Relaxed structures from a DFT study of H on N's site at the threading screw (c-type) dislocation in GaN (P63mc)

They can include metastable forms and reference structures, such as a clean host or a free molecule. Learned potentials proposed many of the starting structures, and made any amorphous part.

The defect in the dipole's cell (Ga336HN335, charge +2), relaxed in r2SCAN:
672
Lattice="17.5781 -19.2567 2.5678 20.6375 19.2567 -2.5087 0 0 10.3674" pbc="T T T"
N 15.396 13.281 -1.393
N 16.97 10.53 -1.34
N 23.314 10.562 -1.299
N 24.899 13.326 -1.287
N 20.14 10.551 -1.241
N 18.554 13.308 -1.184
N 21.727 13.321 -1.155
N 23.301 16.09 -0.984
Ga 13.746 8.69 -0.922
Ga 26.517 8.732 -0.876
N 20.131 16.076 -0.936
Ga 15.351 11.428 -0.801
Ga 15.338 5.946 -0.663
Ga 24.906 5.996 -0.667
Ga 16.939 8.694 -0.685
Ga 23.323 8.73 -0.662
Ga 24.926 11.476 -0.726
Ga 20.132 8.715 -0.596
Ga 18.54 11.45 -0.616
Ga 21.734 11.467 -0.593
Ga 16.952 14.19 -0.565
Ga 18.532 5.961 -0.511
Ga 21.721 5.98 -0.51
Ga 20.141 14.203 -0.451
Ga 23.33 14.219 -0.503
Ga 16.942 3.212 -0.331
Ga 20.126 3.226 -0.28
Ga 23.301 3.247 -0.342
N 4.253 3.244 -0.248
Ga 18.55 16.939 -0.219
Ga 21.725 16.96 -0.214
Ga 12.193 0.46 0.017
Ga 15.374 0.465 -0.013
Ga 18.55 0.469 -0.001
Ga 21.711 0.483 0.007
Ga 24.842 0.513 -0.02
N 7.497 3.234 0.056
N 32.803 3.186 0.064
N 9.264 0.39 0.232
Ga 2.643 2.29 0.239
Ga 23.359 -2.267 0.37
Ga 5.834 2.289 0.353
Ga 34.473 2.259 0.425
N 28.208 -3.218 0.469
Ga 13.819 -2.285 0.478
N 9.053 5.957 0.496
N 31.226 5.953 0.506
Ga 26.521 -2.235 0.602
Ga 31.252 2.209 0.717
N 29.579 3.184 0.723
N 10.619 8.716 0.687
Ga 24.96 -5.025 0.77
N 8.946 -3.148 0.777
N 10.739 3.218 0.801
N 29.656 8.725 0.751
N 7.43 -5.929 0.924
Ga 12.24 -5.024 0.909
Ga 10.632 -2.244 0.937
Ga 9.052 2.386 0.869
Ga 7.396 5.034 0.869
Ga 32.872 5.02 0.875
N 12.219 5.951 0.965
N 28.063 5.96 0.957
N 13.788 8.708 1.033
Ga 10.649 -7.77 1.149
Ga 26.555 -7.8 1.071
N 31.431 -3.229 1.141
Ga 8.985 7.782 1.143
N 26.484 8.73 1.079
Ga 28.116 -5.071 1.181
N 15.379 11.462 1.152
N 24.899 11.495 1.229
N 5.818 -3.166 1.319
Ga 29.709 5.027 1.349
N 15.365 5.926 1.294
N 24.884 5.972 1.287
N 16.956 8.696 1.269
N 23.306 8.727 1.292
N 18.549 11.466 1.336
Ga 29.734 -7.811 1.436
Ga 9.063 -4.985 1.366
N 13.794 3.14 1.433
N 26.442 3.217 1.352
Ga 10.581 5.026 1.385
N 18.542 5.938 1.444
N 21.717 5.954 1.444
N 20.131 8.71 1.357
N 21.722 11.482 1.36
N 16.974 14.224 1.387
Ga 7.478 -7.77 1.506
N 34.538 -3.181 1.536
Ga 29.726 -2.553 1.463
Ga 12.16 7.788 1.53
N 20.137 14.235 1.502
N 23.31 14.251 1.451
N 16.961 3.168 1.626
N 23.303 3.195 1.613
Ga 28.113 7.809 1.561
Ga 13.75 10.54 1.642
Ga 31.347 -5.111 1.679
N 7.166 -0.373 1.662
N 27.94 0.46 1.704
N 20.135 3.184 1.675
Ga 26.523 10.569 1.724
N 18.551 16.989 1.734
N 21.718 17 1.741
Ga 5.88 -5.032 1.789
N 4.174 -0.392 1.81
Ga 26.502 5.089 1.834
Ga 15.341 7.783 1.835
Ga 15.362 13.27 1.841
Ga 7.402 -2.253 1.889
N 1.046 -0.415 1.864
N 32.959 -0.4 1.91
N 36.119 -0.429 1.94
N 15.403 0.395 1.943
N 24.897 0.431 1.941
Ga 28.053 2.371 1.874
Ga 13.746 5.027 1.863
Ga 24.92 7.825 1.857
Ga 16.945 10.53 1.891
Ga 23.332 10.564 1.932
Ga 24.933 13.318 1.942
H 28.847 0.108 2.003
N 12.245 0.29 1.972
N 18.57 0.42 1.954
N 21.738 0.431 1.963
Ga 12.225 2.219 2.049
Ga 18.537 7.793 1.996
Ga 21.73 7.81 2.004
Ga 20.139 10.546 1.99
Ga 18.549 13.279 2.047
Ga 16.94 5.042 2.093
Ga 23.318 5.071 2.088
Ga 21.739 13.3 2.075
Ga 4.261 -2.281 2.193
Ga 32.951 -2.318 2.182
N 2.627 2.352 2.195
Ga 20.131 5.055 2.161
Ga 23.333 16.054 2.244
N 15.398 -16.036 2.333
N 18.614 -16.023 2.262
N 17.008 -2.339 2.272
N 20.196 -2.327 2.253
N 23.392 -2.319 2.329
Ga 8.808 0.345 2.307
Ga 15.37 2.287 2.312
Ga 24.894 2.332 2.284
N 5.81 2.382 2.303
Ga 20.144 16.034 2.294
N 13.831 -2.364 2.43
Ga 18.546 2.3 2.392
Ga 21.723 2.314 2.392
N 34.46 2.328 2.39
N 17.001 -13.293 2.515
N 20.214 -13.283 2.514
N 18.608 -5.074 2.479
N 21.806 -5.064 2.525
N 18.607 -10.551 2.608
N 17.007 -7.817 2.63
N 20.21 -7.808 2.612
N 15.413 -5.084 2.582
N 26.602 -2.31 2.569
Ga 2.624 0.463 2.598
Ga 5.727 0.476 2.586
N 13.788 -13.302 2.677
N 23.428 -13.283 2.689
N 15.4 -10.559 2.693
N 21.816 -10.544 2.681
N 23.413 -7.797 2.747
N 25.005 -5.044 2.725
Ga 13.838 -0.461 2.748
Ga 16.989 -0.455 2.694
Ga 20.153 -0.447 2.696
Ga 23.312 -0.43 2.72
Ga 26.448 -0.407 2.742
Ga 34.605 0.435 2.73
Ga 37.705 0.453 2.687
N 31.257 2.351 2.696
Ga 17.03 -16.974 2.82
N 13.809 -7.822 2.799
N 8.967 2.273 2.825
N 7.424 5.065 2.822
N 32.847 5.08 2.833
N 12.197 -10.546 2.925
N 25.019 -10.54 2.91
N 12.229 -5.095 2.861
N 10.676 -2.423 2.897
N 26.607 -7.775 3.027
Ga 18.602 -3.205 2.972
Ga 21.78 -3.194 3.005
Ga 31.796 0.616 2.967
Ga 4.213 3.216 2.979
Ga 15.424 -14.226 3.145
Ga 18.614 -14.219 3.069
Ga 21.799 -14.217 3.148
N 10.608 -7.776 3.106
N 28.206 -4.994 3.135
Ga 15.435 -3.213 3.063
Ga 10.715 -0.537 3.106
N 9.032 7.773 3.1
Ga 17.018 -11.47 3.245
Ga 20.204 -11.464 3.241
Ga 17.021 -5.964 3.201
Ga 20.199 -5.955 3.176
Ga 24.965 -3.169 3.172
Ga 15.428 -8.721 3.346
Ga 18.611 -8.713 3.256
Ga 21.794 -8.707 3.318
Ga 23.38 -5.944 3.3
N 9.009 -4.994 3.327
N 29.879 -2.23 3.344
Ga 7.382 3.183 3.269
Ga 32.911 3.234 3.268
N 10.627 4.975 3.347
N 29.643 5.022 3.31
Ga 13.828 -11.469 3.402
Ga 23.386 -11.463 3.398
N 29.781 -7.775 3.393
Ga 13.849 -5.977 3.385
Ga 12.298 -3.243 3.363
Ga 24.974 -8.704 3.529
N 7.433 -7.758 3.463
N 12.202 7.757 3.488
N 28.069 7.793 3.518
Ga 12.238 -8.705 3.578
Ga 26.551 -5.93 3.596
N 31.389 -5.032 3.628
N 13.788 10.535 3.597
Ga 10.65 -11.465 3.701
Ga 10.654 -5.935 3.73
N 5.845 -4.982 3.747
Ga 28.143 -3.143 3.662
Ga 8.98 5.927 3.721
Ga 31.291 5.956 3.736
N 26.488 10.563 3.679
N 7.43 -2.171 3.849
N 27.961 2.298 3.825
N 13.793 4.988 3.82
N 26.457 5.055 3.789
N 15.373 7.767 3.79
N 24.892 7.808 3.811
N 16.963 10.539 3.843
N 15.378 13.308 3.79
Ga 9.064 -8.693 3.911
Ga 28.146 -8.708 3.86
N 18.549 7.782 3.948
Ga 10.57 8.698 3.915
N 20.137 10.554 3.943
N 23.312 10.565 3.885
N 24.897 13.327 3.897
Ga 29.732 -5.954 4.027
Ga 9.08 -3.166 3.981
N 12.239 2.177 3.994
Ga 10.563 3.138 3.994
Ga 29.624 3.229 3.955
N 16.962 5.013 4.047
N 23.3 5.042 4.041
N 21.722 7.797 3.956
Ga 29.702 8.724 3.979
N 18.547 13.314 4
N 21.723 13.324 4.029
N 32.994 -2.266 4.13
N 4.258 -2.233 4.148
N 20.134 5.028 4.114
Ga 7.48 -5.93 4.151
N 24.87 2.288 4.237
Ga 12.151 5.931 4.193
Ga 28.101 5.981 4.183
N 20.12 16.082 4.249
N 23.297 16.092 4.2
N 15.377 2.246 4.266
N 18.551 2.264 4.346
N 21.72 2.276 4.346
Ga 13.746 8.696 4.261
Ga 26.518 8.732 4.307
Ga 31.368 -3.254 4.37
Ga 15.344 11.447 4.378
Ga 5.902 -3.176 4.544
Ga 29.851 -0.639 4.462
N 2.655 0.503 4.55
N 5.853 0.538 4.518
Ga 15.338 5.948 4.521
Ga 24.907 6 4.519
Ga 16.937 8.701 4.497
Ga 23.323 8.732 4.523
Ga 24.926 11.477 4.458
N 16.97 -0.493 4.649
N 20.15 -0.484 4.65
N 37.692 0.491 4.64
Ga 26.476 3.282 4.591
Ga 20.13 8.717 4.587
Ga 18.537 11.455 4.567
Ga 21.731 11.469 4.591
Ga 16.941 14.198 4.619
N 13.771 -0.511 4.704
N 23.31 -0.477 4.674
N 26.421 -0.454 4.696
N 34.528 0.476 4.684
Ga 13.737 3.199 4.656
Ga 18.532 5.963 4.673
Ga 21.721 5.981 4.674
Ga 20.135 14.208 4.732
Ga 23.328 14.22 4.681
N 17.016 -16.921 4.778
Ga 34.542 -3.251 4.763
N 31.41 0.394 4.789
Ga 23.306 3.249 4.842
N 18.594 -3.229 4.926
Ga 7.511 -0.404 4.902
Ga 27.982 0.587 4.892
N 4.253 3.243 4.935
Ga 16.943 3.212 4.853
Ga 20.129 3.226 4.904
N 18.607 -14.174 5.023
N 15.388 -3.236 5.019
N 21.802 -3.222 4.961
Ga 4.27 -0.45 5.045
Ga 18.534 16.949 4.965
Ga 21.718 16.962 4.971
N 15.407 -14.184 5.101
N 21.805 -14.163 5.101
N 20.21 -5.964 5.13
N 25.022 -3.206 5.134
Ga 1.081 -0.465 5.097
N 10.463 -0.407 5.085
N 17.006 -11.444 5.198
N 20.21 -11.436 5.193
N 18.608 -8.704 5.209
N 17.002 -5.97 5.155
Ga 33.006 -0.558 5.2
Ga 36.134 -0.486 5.182
Ga 12.194 0.46 5.201
Ga 15.376 0.466 5.171
Ga 18.555 0.47 5.183
Ga 21.722 0.484 5.192
Ga 24.864 0.521 5.17
N 7.498 3.233 5.239
N 32.83 3.218 5.228
N 15.402 -8.708 5.3
N 21.816 -8.7 5.271
N 13.792 -5.967 5.341
N 23.42 -5.957 5.256
N 12.163 -3.209 5.326
N 13.803 -11.447 5.357
N 23.413 -11.443 5.352
N 9.264 0.389 5.417
Ga 2.645 2.29 5.423
Ga 18.619 -16.046 5.491
N 12.197 -8.707 5.535
N 25.019 -8.708 5.485
Ga 16.999 -2.286 5.502
Ga 20.183 -2.28 5.481
Ga 5.834 2.288 5.537
Ga 15.445 -16.053 5.56
N 26.625 -5.94 5.551
N 28.285 -3.138 5.62
Ga 23.369 -2.263 5.556
Ga 34.488 2.269 5.614
Ga 17.022 -13.298 5.744
Ga 20.201 -13.292 5.743
N 10.607 -11.469 5.658
N 10.588 -5.939 5.689
Ga 18.604 -5.036 5.709
Ga 13.82 -2.285 5.662
N 9.052 5.954 5.679
N 31.232 5.957 5.694
Ga 18.61 -10.542 5.839
N 28.198 -8.72 5.816
Ga 20.201 -7.787 5.842
Ga 15.421 -5.04 5.812
Ga 21.79 -5.03 5.754
Ga 26.561 -2.237 5.783
Ga 13.844 -13.293 5.902
Ga 23.381 -13.298 5.915
Ga 15.427 -10.544 5.923
Ga 21.794 -10.54 5.91
N 9.019 -8.703 5.867
Ga 17.016 -7.792 5.861
N 29.597 3.199 5.894
N 10.618 8.707 5.871
N 29.656 8.725 5.935
Ga 13.831 -7.791 6.03
Ga 23.387 -7.785 5.976
N 29.79 -5.947 5.979
Ga 24.971 -5.016 5.955
N 8.946 -3.148 5.961
Ga 31.295 2.333 5.967
N 10.739 3.216 5.985
Ga 24.979 -10.551 6.136
N 7.43 -5.928 6.108
Ga 12.241 -5.023 6.093
Ga 10.632 -2.244 6.121
Ga 9.052 2.384 6.052
Ga 7.396 5.032 6.052
Ga 32.887 5.041 6.074
N 12.219 5.947 6.149
N 28.065 5.959 6.138
Ga 12.239 -10.542 6.152
N 13.79 8.698 6.216
Ga 10.649 -7.769 6.332
Ga 26.565 -7.782 6.251
Ga 28.149 -4.997 6.343
N 31.359 -3.15 6.318
Ga 8.983 7.778 6.326
N 26.485 8.728 6.263
N 15.391 11.437 6.332
N 24.9 11.494 6.413
Ga 9.063 -4.984 6.55
N 5.816 -3.166 6.503
N 26.494 3.172 6.546
Ga 29.708 5.036 6.54
N 15.367 5.921 6.477
N 24.899 5.955 6.473
N 16.961 8.687 6.451
N 20.135 8.706 6.541
N 23.311 8.72 6.476
N 18.553 11.463 6.52
N 21.725 11.479 6.544
Ga 29.735 -7.795 6.62
N 13.796 3.138 6.617
Ga 10.581 5.023 6.569
N 18.546 5.933 6.627
N 21.724 5.948 6.628
N 16.979 14.221 6.573
N 23.311 14.251 6.635
Ga 7.477 -7.769 6.69
N 34.52 -3.171 6.719
Ga 12.16 7.783 6.713
Ga 28.112 7.808 6.746
N 20.141 14.234 6.685
Ga 31.324 -5.044 6.847
Ga 29.722 -2.23 6.771
N 7.164 -0.372 6.846
N 16.965 3.166 6.81
N 23.324 3.183 6.798
Ga 13.755 10.528 6.823
N 28.226 0.361 6.911
N 20.144 3.179 6.859
Ga 26.523 10.567 6.907
N 18.555 16.988 6.917
N 21.719 17 6.924
Ga 5.879 -5.031 6.973
N 4.169 -0.392 6.994
Ga 13.747 5.025 7.047
Ga 26.52 5.064 7.018
Ga 15.344 7.778 7.019
Ga 24.926 7.815 7.04
Ga 15.38 13.238 7.017
Ga 7.401 -2.253 7.074
N 1.032 -0.412 7.05
N 32.89 -0.389 7.14
N 36.078 -0.416 7.136
N 15.407 0.394 7.126
N 18.579 0.418 7.138
N 21.762 0.425 7.148
N 24.961 0.411 7.128
Ga 28.114 2.298 7.071
Ga 16.954 10.518 7.074
Ga 23.335 10.56 7.115
Ga 24.934 13.317 7.125
N 29.502 -0.286 7.245
N 12.247 0.289 7.155
Ga 12.226 2.218 7.233
Ga 18.541 7.788 7.179
Ga 21.734 7.805 7.187
Ga 20.143 10.543 7.173
Ga 18.554 13.277 7.229
Ga 16.943 5.04 7.277
Ga 20.136 5.051 7.345
Ga 23.326 5.062 7.272
Ga 21.742 13.298 7.258
N 18.618 -16.022 7.446
Ga 4.258 -2.28 7.377
N 20.202 -2.328 7.437
Ga 32.918 -2.315 7.373
N 2.624 2.351 7.379
Ga 23.334 16.054 7.427
N 15.408 -16.031 7.516
N 17.011 -2.339 7.456
N 23.409 -2.326 7.514
Ga 8.806 0.345 7.491
Ga 15.373 2.286 7.496
Ga 24.919 2.314 7.469
N 5.809 2.381 7.486
Ga 20.146 16.033 7.476
N 13.832 -2.364 7.613
Ga 18.551 2.299 7.576
Ga 21.734 2.309 7.576
N 34.45 2.335 7.569
N 17.004 -13.29 7.698
N 20.215 -13.283 7.697
N 18.609 -5.073 7.663
N 21.808 -5.065 7.708
N 18.608 -10.55 7.792
N 17.008 -7.816 7.814
N 20.21 -7.808 7.796
N 15.414 -5.084 7.765
N 26.651 -2.357 7.757
Ga 2.616 0.463 7.781
Ga 5.724 0.476 7.77
N 13.796 -13.293 7.859
N 23.427 -13.286 7.872
N 15.403 -10.555 7.876
N 21.815 -10.545 7.864
N 23.412 -7.8 7.93
N 25.005 -5.053 7.909
Ga 13.839 -0.462 7.932
Ga 16.994 -0.456 7.878
Ga 20.165 -0.448 7.879
Ga 23.344 -0.437 7.904
Ga 26.537 -0.443 7.914
Ga 34.516 0.443 7.922
Ga 37.679 0.453 7.871
N 31.248 2.387 7.921
Ga 17.036 -16.972 8.007
N 13.81 -7.82 7.983
N 12.229 -5.094 8.045
Ga 31.363 0.516 7.951
N 8.966 2.272 8.009
N 7.423 5.063 8.006
N 32.848 5.063 8.028
N 12.199 -10.544 8.108
N 25.016 -10.548 8.092
N 10.677 -2.423 8.081
N 26.6 -7.798 8.207
Ga 15.437 -3.213 8.247
Ga 18.605 -3.204 8.155
Ga 21.788 -3.194 8.188
Ga 4.211 3.215 8.162
Ga 15.43 -14.222 8.331
Ga 18.616 -14.218 8.253
Ga 21.798 -14.218 8.332
N 10.608 -7.776 8.289
N 28.199 -5.065 8.307
Ga 10.716 -0.537 8.289
N 9.03 7.77 8.284
Ga 17.019 -11.469 8.429
Ga 20.203 -11.464 8.424
Ga 18.611 -8.713 8.44
Ga 17.022 -5.963 8.385
Ga 20.2 -5.954 8.359
Ga 24.982 -3.176 8.355
Ga 15.429 -8.719 8.53
Ga 21.793 -8.708 8.501
Ga 23.379 -5.947 8.483
N 9.009 -4.994 8.51
Ga 12.299 -3.243 8.547
Ga 7.381 3.182 8.452
Ga 32.897 3.198 8.474
N 10.625 4.973 8.53
N 29.629 5.019 8.5
Ga 13.832 -11.463 8.587
Ga 23.384 -11.467 8.581
N 7.433 -7.758 8.647
N 29.783 -7.799 8.577
Ga 13.85 -5.976 8.568
Ga 24.969 -8.714 8.711
N 29.922 -2.493 8.701
N 12.201 7.754 8.672
N 28.067 7.791 8.702
Ga 12.238 -8.704 8.763
Ga 26.545 -5.96 8.767
N 31.419 -5.098 8.8
N 13.79 10.528 8.78
Ga 10.651 -11.461 8.886
Ga 10.654 -5.934 8.914
N 5.846 -4.982 8.931
Ga 28.164 -3.253 8.866
Ga 8.979 5.925 8.904
Ga 31.289 5.946 8.916
N 26.488 10.562 8.863
Ga 28.145 -8.719 9.042
N 7.43 -2.171 9.032
N 27.951 2.245 9.03
N 13.792 4.986 9.004
N 26.457 5.044 8.971
N 15.374 7.764 8.974
N 24.893 7.804 8.994
Ga 9.063 -8.693 9.095
Ga 29.614 3.218 9.14
N 18.551 7.778 9.132
N 21.723 7.795 9.14
Ga 10.568 8.693 9.099
Ga 29.746 -5.98 9.2
Ga 9.081 -3.166 9.165
N 12.238 2.176 9.177
Ga 10.562 3.137 9.178
N 16.961 5.012 9.231
N 23.299 5.039 9.224
Ga 29.701 8.722 9.163
Ga 7.48 -5.93 9.335
N 32.994 -2.28 9.319
N 4.259 -2.232 9.332
N 20.133 5.027 9.297
Ga 29.697 -0.727 9.375
N 15.376 2.246 9.449
N 24.859 2.277 9.419
Ga 12.15 5.929 9.377
Ga 28.097 5.98 9.37
N 18.549 2.264 9.529
N 21.715 2.274 9.529
Ga 31.418 -3.339 9.561
Ga 5.902 -3.176 9.727
N 2.652 0.503 9.733
N 5.852 0.538 9.702
N 16.967 -0.494 9.832
N 20.142 -0.486 9.831
N 37.682 0.49 9.823
Ga 13.736 3.198 9.839
Ga 26.47 3.268 9.766
Ga 34.546 -3.247 9.945
N 13.77 -0.512 9.888
N 23.291 -0.484 9.853
N 26.365 -0.502 9.862
N 31.272 0.354 9.941
N 34.501 0.473 9.871
N 17.012 -16.92 9.962
N 18.591 -3.231 10.11
N 21.794 -3.226 10.144
Ga 7.51 -0.403 10.085
Ga 27.94 0.514 10.11
N 18.606 -14.175 10.207
N 15.386 -3.237 10.203
Ga 4.269 -0.449 10.228
N 15.406 -14.185 10.286
N 21.803 -14.165 10.285
N 17 -5.971 10.339
N 20.206 -5.966 10.313
N 25.006 -3.222 10.316
Ga 1.075 -0.464 10.277
Ga 32.913 -0.516 10.292
Ga 36.113 -0.485 10.349
N 10.462 -0.407 10.269
N 17.005 -11.445 10.382
N 20.208 -11.437 10.377
N 18.607 -8.705 10.393
N 23.412 -5.964 10.44
N 13.802 -11.45 10.542
N 23.41 -11.447 10.535
N 15.401 -8.71 10.484
N 21.812 -8.704 10.455
N 13.792 -5.968 10.525
N 12.162 -3.21 10.51
Ga 15.434 -16.057 10.743
Ga 18.615 -16.047 10.675
N 12.196 -8.709 10.719
N 25.011 -8.717 10.668
N 26.604 -5.968 10.73
Ga 16.997 -2.286 10.685
Ga 20.179 -2.281 10.665
N 10.605 -11.473 10.842
Ga 17.019 -13.3 10.928
Ga 20.2 -13.293 10.927
N 10.588 -5.94 10.873
Ga 18.602 -5.037 10.893
Ga 21.785 -5.033 10.938
Ga 18.608 -10.544 11.023
N 28.193 -8.726 11.001
Ga 17.015 -7.793 11.045
Ga 20.199 -7.789 11.026
Ga 15.42 -5.04 10.996
Ga 13.84 -13.3 11.088
Ga 23.38 -13.3 11.099
Ga 15.425 -10.547 11.107
Ga 21.792 -10.543 11.094
N 9.019 -8.705 11.051
Ga 13.83 -7.792 11.214
Ga 23.382 -7.789 11.159
N 29.787 -5.959 11.164
Ga 24.975 -10.557 11.321
Ga 12.238 -10.545 11.336
